Relaxed structures from a DFT study of a free-standing 1.21 nm thick (110) film of NiAl (Pm-3m); 6 atomic layers, with 8.6 N atoms/nm² adsorbed in an ordered layer on the top face

They can include metastable forms, forms that only their symmetry keeps from distorting, and reference structures, such as a clean host or a free molecule. Many lattices were held, and may come from another functional.

A film (6 Al, 1 N and 6 Ni atoms), relaxed in PBEsol:
13
Lattice="2.8616 0 0 0 4.0469 0 0 0 25.1" pbc="T T F"
Al 1.488 4.011 7.419
Ni 0.057 1.985 7.613
Al 1.487 1.98 9.527
Ni 0.056 3.998 9.541
Al 1.484 4.024 11.545
Ni 0.053 2.003 11.553
Ni 0.05 0.01 13.533
Al 1.481 1.999 13.606
Al 1.479 3.937 15.529
Ni 0.048 1.922 15.683
Ni 0.048 3.946 17.402
Al 1.478 2.064 18.021
N 0.047 1.176 18.642

A film (6 Al, 1 N and 6 Ni atoms), relaxed in PBEsol:
13
Lattice="2.8616 0 0 0 4.0469 0 0 0 25.1" pbc="T T F"
Al 1.413 0.018 7.428
Ni 2.844 2.043 7.626
Al 1.412 2.039 9.54
Ni 2.843 0.012 9.551
Al 1.412 0.03 11.562
Ni 2.842 2.045 11.567
Ni 2.841 0.101 13.581
Al 1.41 2.115 13.603
Al 1.407 0.092 15.57
Ni 2.838 2.122 15.654
Ni 2.834 3.986 17.636
Al 1.403 2.115 17.754
N 1.403 0.486 18.65

A film (6 Al, 1 N and 6 Ni atoms), relaxed in r2SCAN:
13
Lattice="2.8616 0 0 0 4.0469 0 0 0 25.1" pbc="T T F"
Al 1.533 4.037 7.462
Ni 0.102 2.017 7.641
Al 1.533 2.003 9.554
Ni 0.102 4.035 9.577
Ni 0.102 1.949 11.581
Al 1.533 3.977 11.576
Al 1.533 1.931 13.637
Ni 0.102 3.921 13.568
Al 1.533 4.03 15.561
Ni 0.102 1.994 15.711
Ni 0.102 4.004 17.436
Al 1.533 1.842 18.054
N 0.102 2.71 18.671
